Relaxed structures from a DFT study of these cases:
- an O vacancy with added H near the interface of orthorhombic Hf0.5Zr0.5O2(100) on amorphous SiO2
- an O vacancy near the interface of orthorhombic Hf0.5Zr0.5O2(100) on amorphous SiO2

They can include metastable forms and reference structures, such as a clean host or a free molecule. Learned potentials proposed many of the starting structures, and made any amorphous part.

A periodic cell (HHf25O173Si37Zr25, charge +3), relaxed in r2SCAN:
261
Lattice="11.3069 0 0 0.0483 11.343 0 0 0 25.8547" pbc="T T T"
O 9.67 8 0.001
O 11.179 10.289 0.031
O 6.723 1.073 0.161
O 2.858 6.013 0.168
O 4.931 7.657 0.218
O 9.295 1.889 0.308
O 0.316 6.774 0.326
O 7.248 8.838 0.263
O 4.85 4.097 0.423
O 2.44 10.919 0.375
Zr 2.433 1.845 0.929
Zr 9.107 4.123 0.932
Hf 1.077 4.961 0.894
Hf 3.539 9.276 1.008
Zr 11.284 8.614 1.167
Zr 4.638 5.842 1.268
Zr 6.823 10.697 1.259
Hf 10.47 0.611 1.426
Hf 5.918 2.773 1.36
Hf 8.225 7.403 1.393
O 4.253 1.59 1.794
O 10.913 3.699 1.833
O 8.794 10.732 1.753
O 6.586 6.192 1.861
O 1.849 8.456 1.891
O 7.695 3.331 2.442
O 2.036 3.422 2.446
O 5.334 10.108 2.434
O 0.936 1.098 2.473
O 8.896 5.614 2.591
O 9.911 7.936 2.557
O 6.501 1.035 2.748
O 3.243 5.603 2.682
O 4.163 7.942 2.658
O 11.045 10.237 2.694
O 5.298 4.006 3.036
O 0.713 6.134 2.955
O 7.483 8.659 2.996
O 9.794 1.617 3.126
O 3.014 10.741 3.078
Zr 4.604 0.522 3.61
Zr 0.271 2.858 3.594
Zr 7.053 5.12 3.633
Zr 2.417 7.337 3.593
Zr 9.261 9.708 3.698
Hf 7.958 1.825 4.005
Hf 3.429 4.083 4.006
Hf 10.309 6.309 3.992
Hf 5.639 8.605 3.957
Hf 1.257 10.892 3.982
O 3.491 1.986 4.497
O 10.339 4.245 4.534
O 5.816 6.543 4.487
O 1.249 8.8 4.532
O 8.081 11.107 4.544
O 0.516 1.293 5.063
O 7.306 3.563 5.079
O 2.752 5.822 5.133
O 9.572 8.1 5.06
O 5.061 10.354 5.079
O 1.675 3.564 5.247
O 8.464 5.838 5.227
O 6.163 1.315 5.337
O 3.935 8.1 5.291
O 10.7 10.395 5.286
O 4.681 4.261 5.736
O 0.171 6.526 5.742
O 6.953 8.826 5.713
O 9.171 2.019 5.787
O 2.457 11.081 5.775
Zr 2.314 1.809 6.279
Zr 9.124 4.09 6.273
Zr 4.578 6.349 6.258
Zr 0.07 8.637 6.251
Zr 6.849 10.911 6.262
Hf 10.393 0.646 6.598
Hf 5.879 2.9 6.645
Hf 1.365 5.139 6.633
Hf 8.128 7.427 6.558
Hf 3.657 9.689 6.627
O 6.434 6.244 7.13
O 10.952 3.979 7.212
O 1.91 8.597 7.197
O 8.683 10.856 7.182
O 4.144 1.756 7.252
O 0.836 1.138 7.651
O 7.634 3.456 7.74
O 3.14 5.669 7.702
O 9.871 7.975 7.662
O 5.424 10.259 7.752
O 8.799 5.695 7.858
O 4.272 8.003 7.907
O 11.05 10.215 7.851
O 6.543 1.181 7.97
O 2.002 3.398 7.96
O 5.257 3.982 8.442
O 0.745 6.295 8.357
O 7.507 8.562 8.367
O 3.086 10.833 8.439
O 9.786 1.755 8.473
Zr 9.192 9.775 8.831
Zr 6.946 5.247 8.897
Zr 2.482 7.429 8.858
Zr 4.762 0.679 8.95
Zr 0.189 2.9 8.957
Hf 1.23 10.848 9.14
Hf 10.207 6.428 9.165
Hf 7.936 1.959 9.318
Hf 3.434 4.064 9.322
Hf 5.718 8.724 9.278
O 5.69 6.675 9.702
O 1.25 8.79 9.796
O 10.389 4.423 9.907
O 3.56 1.975 10.049
O 8.222 11.277 9.959
O 0.642 1.208 10.187
O 2.729 5.82 10.248
O 9.615 8.183 10.261
O 7.324 3.723 10.42
O 8.42 6.004 10.414
O 10.662 10.421 10.36
O 5.03 10.486 10.463
O 6.205 1.471 10.612
O 1.626 3.522 10.647
O 3.791 8.239 10.626
O 6.991 9.005 10.97
O 4.676 4.341 11.06
O 0.126 6.675 11.072
O 9.169 2.212 11.166
O 2.23 10.812 11.172
Zr 4.465 6.413 11.441
Zr 11.27 8.739 11.363
Zr 2.216 1.575 11.534
Zr 9.034 4.308 11.533
Hf 10.098 0.509 11.685
Zr 6.908 11.035 11.684
Hf 1.204 5.222 11.822
Hf 8.173 7.568 11.846
Hf 3.811 9.779 12.025
Hf 5.936 3.069 12.062
O 6.368 6.409 12.177
O 10.871 3.965 12.533
O 8.619 11.101 12.622
O 0.317 1.458 12.71
O 2.929 5.95 12.776
O 3.561 0.713 12.923
O 9.819 8.24 12.851
O 8.768 5.838 13.011
O 11.112 10.264 12.969
O 6.188 1.295 13.117
O 4.617 7.849 13.143
O 7.431 3.852 13.226
O 5.371 10.377 13.216
O 1.911 3.248 13.28
Si 0.286 2.879 13.475
O 4.494 3.28 13.503
H 1.625 10.275 13.523
Si 6.081 7.285 13.6
O 7.294 8.3 13.559
Si 4.936 0.532 13.821
O 0.788 5.819 13.785
O 2.337 9.633 13.758
Si 10.29 9.268 14.024
Si 7.788 5.187 14.174
Si 2.273 6.071 14.312
Si 3.184 3.444 14.395
O 6.438 6.044 14.62
O 0.226 8.53 14.766
O 11.025 2.72 14.919
O 2.969 4.864 15.116
O 2.583 7.42 15.137
Si 1.762 8.787 15.134
O 9.216 9.641 15.151
O 4.825 0.703 15.425
O 2.866 2.292 15.476
O 8.668 5.005 15.498
O 0.359 0.31 15.954
Si 11.033 1.772 16.239
Si 4.123 1.839 16.407
O 9.511 7.361 16.429
O 5.024 3.196 16.528
O 1.827 9.6 16.51
O 9.486 1.548 16.623
Si 9.402 5.775 16.744
Si 9.232 8.948 16.655
O 10.796 5 17.038
Si 0.595 10.508 17.116
O 7.472 3.091 17.274
O 10.54 9.644 17.349
O 0.526 2.616 17.352
O 7.831 9.179 17.459
Si 6.028 3.62 17.745
O 3.693 1.379 17.89
Si 8.651 2.179 17.864
Si 11.058 3.814 18.139
O 6.098 5.193 18.14
O 8.635 5.589 18.128
O 0.994 11.257 18.478
O 7.995 0.976 18.7
O 9.694 3.109 18.696
Si 7.1 8.938 18.934
O 5.554 2.774 19.032
Si 7.335 5.83 19.027
O 5.483 9.08 19.193
O 0.647 4.335 19.341
O 7.334 7.401 19.32
Si 4.271 1.851 19.363
O 1.269 6.906 19.686
O 7.828 9.979 19.933
Si 0.344 10.943 19.944
O 10.107 11.317 19.905
Si 8.47 0.093 19.968
O 4.755 0.544 20.147
O 0.517 9.363 20.099
O 3.29 2.656 20.385
O 7.465 5.059 20.428
Si 1.154 5.441 20.373
O 3.075 8.746 20.381
Si 1.546 8.237 20.577
Si 4.682 8.796 20.603
O 2.623 5.098 20.918
O 0.994 0.43 21.121
O 5.079 4.355 21.195
O 8.087 0.89 21.295
O 5.172 7.434 21.34
Si 3.567 3.909 21.418
Si 4.712 0.157 21.726
Si 6.579 4.605 21.7
O 0.171 5.526 21.662
O 5.052 9.924 21.709
O 1.107 7.929 22.112
O 7.221 3.247 22.268
O 3.281 0.444 22.364
Si 7.279 1.651 22.432
Si 1.703 0.651 22.542
O 5.799 1.018 22.554
O 6.485 5.758 22.84
Si 0.448 6.619 22.827
Si 5.455 7.011 22.881
O 3.379 3.675 23.021
O 1.394 2.126 23.142
O 4.076 6.678 23.654
O 10.394 6.789 23.679
O 6.167 8.209 23.741
O 1.243 10.923 23.666
O 8.12 1.402 23.801
O 1.588 6.181 23.879
Si 2.509 2.848 24.106
Si 2.808 6.929 24.651
O 3.311 1.737 24.96
O 2.63 8.461 25.163
Si 5.879 8.675 25.237
Si 1.138 11.11 25.247
Si 7.926 1.907 25.287
Si 10.174 6.452 25.258
O 1.868 3.583 25.468
O 10.668 4.792 25.504
O 5.202 10.101 25.635
O 7.427 3.409 25.656
O 0.594 1.234 25.791
O 8.631 5.907 25.822

A periodic cell (HHf25O173Si37Zr25, charge +3), relaxed in r2SCAN:
261
Lattice="11.3069 0 0 0.0483 11.343 0 0 0 25.8547" pbc="T T T"
O 11.177 10.297 0.018
O 6.725 1.091 0.16
O 2.858 6.013 0.174
O 4.933 7.661 0.218
O 9.296 1.919 0.327
O 0.314 6.782 0.324
O 7.251 8.848 0.259
O 4.851 4.113 0.423
O 2.436 10.921 0.355
Zr 2.43 1.852 0.922
Zr 9.104 4.144 0.938
Hf 1.074 4.965 0.878
Hf 3.539 9.282 0.989
Zr 11.286 8.627 1.159
Zr 6.821 10.708 1.247
Zr 4.64 5.852 1.276
Hf 10.472 0.625 1.417
Hf 5.918 2.791 1.362
Hf 8.229 7.418 1.392
O 8.792 10.75 1.747
O 4.254 1.607 1.782
O 10.911 3.727 1.834
O 6.587 6.212 1.865
O 1.851 8.472 1.885
O 2.038 3.443 2.439
O 7.693 3.353 2.445
O 5.33 10.126 2.417
O 0.934 1.12 2.457
O 8.895 5.636 2.598
O 9.912 7.955 2.553
O 3.249 5.627 2.698
O 4.162 7.964 2.655
O 11.046 10.254 2.685
O 6.499 1.053 2.751
O 5.296 4.03 3.035
O 0.717 6.16 2.962
O 7.483 8.684 2.99
O 9.794 1.637 3.122
O 3.01 10.77 3.062
Zr 4.599 0.541 3.6
Zr 0.271 2.882 3.59
Zr 7.052 5.143 3.64
Zr 2.417 7.359 3.592
Zr 9.261 9.731 3.691
Hf 5.639 8.626 3.949
Hf 7.958 1.849 4.004
Hf 3.43 4.106 4.014
Hf 10.313 6.332 3.995
Hf 1.256 10.916 3.97
O 3.498 2.013 4.489
O 10.343 4.271 4.536
O 5.818 6.567 4.494
O 1.254 8.827 4.532
O 8.091 11.133 4.547
O 0.517 1.315 5.042
O 7.306 3.589 5.082
O 9.575 8.125 5.061
O 5.066 10.376 5.061
O 2.753 5.85 5.152
O 8.466 5.865 5.236
O 1.677 3.589 5.256
O 3.937 8.124 5.289
O 10.699 10.42 5.279
O 6.173 1.339 5.351
O 4.685 4.291 5.743
O 0.173 6.553 5.748
O 6.96 8.851 5.708
O 9.175 2.055 5.781
O 2.464 11.111 5.752
Zr 0.071 8.666 6.245
Zr 2.316 1.83 6.274
Zr 9.128 4.119 6.275
Zr 4.576 6.379 6.266
Zr 6.855 10.933 6.264
Hf 10.387 0.673 6.585
Hf 1.369 5.168 6.648
Hf 8.132 7.459 6.563
Hf 3.66 9.721 6.613
Hf 5.874 2.924 6.652
O 6.437 6.279 7.139
O 4.14 1.801 7.247
O 10.953 4.021 7.22
O 1.908 8.639 7.205
O 8.678 10.907 7.203
O 0.823 1.173 7.617
O 7.63 3.488 7.746
O 3.145 5.7 7.738
O 9.873 8.01 7.669
O 5.417 10.291 7.722
O 11.044 10.245 7.842
O 8.81 5.722 7.87
O 4.271 8.039 7.909
O 6.535 1.206 8.001
O 2.002 3.429 7.98
O 0.752 6.336 8.36
O 7.513 8.621 8.365
O 3.083 10.884 8.397
O 9.778 1.81 8.465
O 5.252 4.015 8.456
Zr 9.212 9.806 8.844
Zr 6.959 5.272 8.887
Zr 2.474 7.477 8.863
Zr 4.74 0.709 8.961
Zr 0.185 2.925 8.956
Hf 1.233 10.882 9.122
Hf 10.216 6.495 9.181
Hf 7.936 1.988 9.33
Hf 3.433 4.087 9.344
Hf 5.713 8.796 9.266
O 5.705 6.721 9.7
O 1.252 8.827 9.812
O 10.482 4.493 9.979
O 8.29 11.325 10.035
O 0.666 1.253 10.125
O 3.589 2.017 10.095
O 2.71 5.869 10.321
O 9.621 8.236 10.279
O 7.304 3.757 10.428
O 8.435 6.027 10.406
O 5.051 10.519 10.402
O 10.694 10.454 10.365
O 6.225 1.504 10.641
O 3.783 8.285 10.611
O 1.652 3.527 10.672
O 0.117 6.734 11.042
O 6.99 9.029 10.974
O 4.685 4.386 11.073
O 2.251 10.883 11.079
O 9.174 2.277 11.15
Zr 4.521 6.498 11.381
Zr 11.306 8.807 11.423
Zr 2.166 1.568 11.544
Zr 9.025 4.336 11.535
Hf 9.953 0.484 11.68
Hf 1.131 5.23 11.735
Zr 6.815 11.042 11.698
Hf 8.18 7.591 11.841
Hf 5.913 3.087 12.044
Hf 3.667 9.782 12.092
O 6.4 6.39 12.164
O 0.211 1.475 12.62
O 10.854 4.026 12.59
O 8.471 11.221 12.694
O 3.214 5.603 12.936
O 9.818 8.211 12.856
O 3.457 0.705 13.004
O 8.757 5.83 13.023
O 10.941 10.309 12.955
O 6.029 1.352 13.136
H 3.795 4.737 13.085
O 4.622 7.784 13.118
O 7.402 3.84 13.225
O 5.304 10.374 13.208
O 1.821 3.16 13.362
Si 0.191 2.837 13.467
O 4.338 3.446 13.538
O 2.32 9.318 13.469
O 0.937 6.033 13.576
Si 6.09 7.258 13.588
O 7.28 8.296 13.557
Si 4.852 0.501 13.854
Si 10.267 9.258 14.036
Si 7.776 5.167 14.175
Si 2.316 6.029 14.372
Si 3.037 3.347 14.508
O 6.423 6.021 14.616
O 0.218 8.521 14.733
O 10.891 2.659 14.896
Si 1.797 8.782 14.926
O 2.591 7.375 15.174
O 9.194 9.607 15.17
O 2.706 4.745 15.256
O 4.824 0.647 15.464
O 8.647 4.966 15.5
O 2.836 2.163 15.553
O 0.297 0.288 15.917
Si 10.95 1.722 16.229
O 1.902 9.662 16.282
O 9.504 7.318 16.418
Si 4.127 1.76 16.466
O 4.979 3.154 16.558
O 9.419 1.485 16.656
Si 9.386 5.741 16.742
Si 9.274 8.91 16.666
O 10.78 4.964 17.025
Si 0.663 10.457 17.014
O 0.471 2.574 17.321
O 7.436 3.058 17.287
O 10.633 9.559 17.304
O 7.898 9.159 17.509
Si 6 3.602 17.762
O 3.72 1.303 17.949
Si 8.61 2.149 17.894
Si 11.032 3.777 18.128
O 6.082 5.178 18.145
O 8.62 5.555 18.126
O 1.082 11.161 18.405
O 9.666 3.089 18.697
O 7.96 0.969 18.768
Si 7.328 5.803 19.033
Si 7.152 8.916 18.973
O 5.543 2.768 19.06
O 5.534 9.074 19.226
O 0.627 4.297 19.328
O 7.353 7.37 19.345
Si 4.292 1.812 19.411
O 1.256 6.87 19.669
O 10.166 11.327 19.808
Si 0.401 10.91 19.872
Si 8.53 0.067 19.987
O 7.897 9.945 19.976
O 0.53 9.333 20.09
O 4.817 0.525 20.197
O 3.094 8.689 20.348
O 3.292 2.609 20.417
O 7.458 5.016 20.426
Si 1.14 5.406 20.358
Si 1.557 8.2 20.554
Si 4.696 8.756 20.608
O 2.614 5.061 20.89
O 1.057 0.392 21.063
O 5.069 4.34 21.2
O 8.197 0.836 21.348
O 5.189 7.393 21.344
Si 3.558 3.887 21.42
Si 6.575 4.562 21.699
O 0.173 5.498 21.661
O 5.024 9.871 21.74
Si 4.743 0.113 21.766
O 1.131 7.896 22.094
O 7.206 3.187 22.239
O 3.311 0.442 22.387
Si 7.328 1.599 22.443
Si 1.722 0.633 22.508
O 5.871 0.917 22.593
O 6.492 5.711 22.846
Si 0.457 6.6 22.818
Si 5.469 6.972 22.886
O 3.368 3.679 23.024
O 1.398 2.11 23.105
O 1.24 10.922 23.642
O 4.086 6.655 23.66
O 10.404 6.791 23.671
O 6.186 8.171 23.745
O 8.165 1.414 23.822
O 1.592 6.166 23.88
Si 2.492 2.839 24.092
Si 2.814 6.918 24.647
O 3.299 1.737 24.952
O 2.636 8.453 25.15
Si 5.885 8.67 25.229
Si 1.134 11.117 25.225
Si 7.933 1.927 25.298
Si 10.175 6.463 25.25
O 1.851 3.581 25.452
O 10.662 4.801 25.496
O 5.207 10.1 25.611
O 7.426 3.428 25.658
O 0.59 1.24 25.774
O 8.63 5.923 25.822
O 9.672 8.011 25.847

A periodic cell (HHf25O173Si37Zr25, charge +3), relaxed in r2SCAN:
261
Lattice="11.3069 0 0 0.0483 11.343 0 0 0 25.8547" pbc="T T T"
O 11.169 10.282 0.022
O 6.713 1.068 0.175
O 2.852 5.998 0.173
O 4.932 7.641 0.211
O 9.285 1.897 0.323
O 0.307 6.768 0.325
O 7.246 8.836 0.252
O 4.841 4.094 0.427
O 2.426 10.903 0.36
Zr 2.416 1.833 0.931
Zr 9.095 4.122 0.934
Hf 1.063 4.952 0.888
Hf 3.529 9.257 0.975
Zr 11.27 8.611 1.162
Zr 4.628 5.835 1.279
Zr 6.808 10.684 1.261
Hf 10.459 0.608 1.422
Hf 5.904 2.771 1.366
Hf 8.216 7.4 1.382
O 4.237 1.593 1.797
O 10.901 3.707 1.839
O 8.781 10.738 1.752
O 6.58 6.19 1.86
O 1.837 8.462 1.882
O 7.678 3.332 2.443
O 5.301 10.118 2.423
O 0.919 1.096 2.467
O 2.021 3.419 2.458
O 9.892 7.936 2.542
O 8.89 5.612 2.59
O 4.151 7.941 2.639
O 3.229 5.606 2.694
O 11.028 10.235 2.7
O 6.486 1.03 2.765
O 5.277 4.014 3.039
O 0.701 6.147 2.962
O 7.459 8.687 2.972
O 9.782 1.622 3.125
O 2.991 10.76 3.098
Zr 4.581 0.529 3.617
Zr 0.256 2.853 3.601
Zr 7.04 5.12 3.631
Zr 2.404 7.347 3.586
Zr 9.245 9.708 3.695
Hf 5.613 8.624 3.941
Hf 7.946 1.823 4.008
Hf 3.408 4.087 4.019
Hf 10.297 6.312 3.991
Hf 1.234 10.896 3.992
O 3.478 1.998 4.513
O 10.337 4.246 4.548
O 5.808 6.563 4.481
O 1.228 8.797 4.536
O 8.095 11.116 4.571
O 9.558 8.095 5.027
O 0.499 1.294 5.06
O 7.293 3.56 5.075
O 2.728 5.833 5.144
O 5.051 10.369 5.079
O 8.446 5.832 5.206
O 1.656 3.576 5.289
O 3.909 8.12 5.271
O 10.69 10.389 5.319
O 6.166 1.313 5.365
O 4.667 4.269 5.741
O 6.937 8.851 5.685
O 9.169 2.022 5.792
O 0.153 6.53 5.772
O 2.442 11.091 5.782
Zr 4.555 6.364 6.241
Zr 2.289 1.807 6.296
Zr 9.104 4.083 6.262
Zr 0.061 8.637 6.264
Zr 6.865 10.916 6.291
Hf 8.079 7.438 6.511
Hf 10.352 0.631 6.631
Hf 3.661 9.713 6.618
Hf 5.85 2.895 6.653
Hf 1.354 5.156 6.667
O 6.395 6.237 7.111
O 1.905 8.641 7.222
O 4.12 1.758 7.272
O 10.921 4.073 7.277
O 8.665 10.861 7.263
O 0.805 1.133 7.639
O 9.819 7.977 7.58
O 7.602 3.454 7.731
O 3.124 5.691 7.724
O 8.727 5.687 7.799
O 5.421 10.267 7.758
O 4.293 8.022 7.867
O 11.004 10.194 7.923
O 6.527 1.178 8.01
O 1.973 3.413 8.009
O 7.494 8.541 8.328
O 0.745 6.391 8.444
O 9.783 1.838 8.46
O 5.223 3.971 8.457
O 3.083 10.838 8.452
Zr 6.887 5.244 8.886
Zr 2.541 7.468 8.854
Zr 9.19 9.704 8.943
Zr 4.747 0.675 8.982
Zr 0.172 2.924 8.998
Hf 10.111 6.428 9.026
Hf 1.217 10.828 9.138
Hf 7.934 1.976 9.327
Hf 5.719 8.74 9.274
Hf 3.418 4.056 9.371
O 5.656 6.68 9.675
O 1.29 8.775 9.859
O 10.526 4.569 9.994
O 8.329 0.004 10.062
O 0.68 1.219 10.141
O 3.579 1.963 10.116
O 9.738 8.083 10.17
O 2.72 5.828 10.291
O 8.409 5.996 10.348
O 7.322 3.73 10.409
H 0.718 7.027 10.461
O 10.738 10.394 10.508
O 5.037 10.475 10.477
O 6.244 1.464 10.641
O 3.829 8.241 10.62
O 1.666 3.501 10.712
O 7.148 9.077 10.835
O 9.235 2.309 11.115
O 4.703 4.359 11.076
O 2.122 10.758 11.189
O 0.428 6.9 11.38
Zr 9.052 4.348 11.505
Zr 4.489 6.427 11.461
Zr 2.171 1.531 11.569
Hf 9.996 0.526 11.704
Hf 8.305 7.619 11.735
Zr 0.422 9.072 11.713
Zr 6.879 11.034 11.711
Hf 1.301 5.149 11.937
Hf 5.94 3.076 12.079
O 6.431 6.493 12.105
Hf 3.769 9.734 12.114
O 0.273 1.545 12.634
O 10.865 4.03 12.569
O 9.884 8.473 12.689
O 8.51 11.278 12.722
O 3.022 5.88 12.86
O 3.487 0.591 12.97
O 8.836 5.921 12.97
O 6.105 1.306 13.125
O 4.677 7.878 13.129
O 7.444 3.932 13.192
O 10.985 10.526 13.153
O 1.888 3.252 13.331
O 2.132 9.151 13.276
O 5.362 10.362 13.251
O 7.372 8.422 13.41
Si 0.244 2.904 13.493
O 4.456 3.243 13.495
Si 6.185 7.381 13.514
Si 4.891 0.51 13.849
O 0.86 5.728 13.867
Si 10.194 9.377 14.029
Si 7.851 5.262 14.132
Si 3.181 3.423 14.434
Si 2.337 6.036 14.391
O 6.546 6.177 14.572
O 0.111 8.5 14.664
O 10.947 2.727 14.918
Si 1.689 8.754 14.853
O 3.032 4.832 15.197
O 2.53 7.414 15.174
O 9.123 9.631 15.181
O 4.806 0.68 15.452
O 2.848 2.258 15.494
O 8.708 5.004 15.456
O 0.282 0.347 15.927
O 1.847 9.712 16.144
Si 10.959 1.785 16.244
Si 4.101 1.812 16.434
O 9.512 7.342 16.425
O 4.998 3.173 16.549
O 9.419 1.568 16.649
Si 9.399 5.762 16.737
Si 9.261 8.926 16.67
Si 0.655 10.49 16.977
O 10.785 4.994 17.07
O 7.439 3.108 17.317
O 10.63 9.587 17.269
O 0.48 2.599 17.36
O 7.893 9.168 17.522
Si 5.986 3.622 17.772
O 3.668 1.357 17.914
Si 8.614 2.194 17.908
O 8.582 5.574 18.089
Si 11.039 3.802 18.163
O 6.049 5.198 18.166
O 1.113 11.128 18.388
O 9.669 3.12 18.731
O 7.972 0.993 18.762
Si 7.314 5.819 19.029
Si 7.152 8.928 18.986
O 5.518 2.767 19.053
O 5.532 9.078 19.228
Si 4.25 1.826 19.384
O 0.658 4.301 19.353
O 7.36 7.383 19.366
O 1.281 6.874 19.68
O 10.181 11.334 19.769
Si 0.412 10.902 19.854
Si 8.546 0.085 19.974
O 7.896 9.97 19.977
O 4.744 0.512 20.15
O 0.517 9.326 20.09
O 3.273 2.623 20.416
O 7.458 5.019 20.414
Si 1.167 5.414 20.375
O 3.088 8.718 20.363
Si 1.558 8.209 20.564
Si 4.694 8.768 20.61
O 2.639 5.079 20.92
O 1.061 0.379 21.055
O 5.085 4.303 21.226
O 8.235 0.854 21.342
O 5.173 7.399 21.343
Si 3.565 3.882 21.436
Si 4.73 0.128 21.729
Si 6.594 4.562 21.699
O 0.18 5.503 21.662
O 5.043 9.891 21.729
O 1.127 7.903 22.104
O 7.26 3.206 22.247
O 3.309 0.44 22.388
Si 7.342 1.612 22.424
Si 1.719 0.623 22.505
O 5.865 0.965 22.513
O 6.502 5.722 22.835
Si 0.455 6.601 22.822
Si 5.465 6.97 22.88
O 3.362 3.665 23.037
O 1.391 2.097 23.11
O 1.237 10.912 23.643
O 4.089 6.634 23.658
O 10.4 6.779 23.672
O 6.174 8.174 23.737
O 8.132 1.383 23.825
O 1.59 6.156 23.878
Si 2.483 2.824 24.101
Si 2.816 6.898 24.643
O 3.286 1.72 24.963
O 2.638 8.436 25.141
Si 10.168 6.447 25.25
Si 5.878 8.659 25.225
Si 1.125 11.104 25.227
Si 7.916 1.903 25.3
O 1.843 3.565 25.464
O 10.657 4.786 25.501
O 5.197 10.085 25.618
O 7.413 3.405 25.659
O 0.58 1.224 25.78
O 8.622 5.904 25.816
O 9.663 7.994 25.842
